Relaxed crystal structures

LiZnSb (P4/nmm), relaxed in r2SCAN:
{"group": "P4/nmm", "origin": 2, "cell": {"a": 4.28, "c": 6.855}, "sites": [["Li", "2c", 0.25, 0.25, 0.3332], ["Zn", "2a", 0.75, 0.25, 0], ["Sb", "2c", 0.25, 0.25, 0.7498]]}
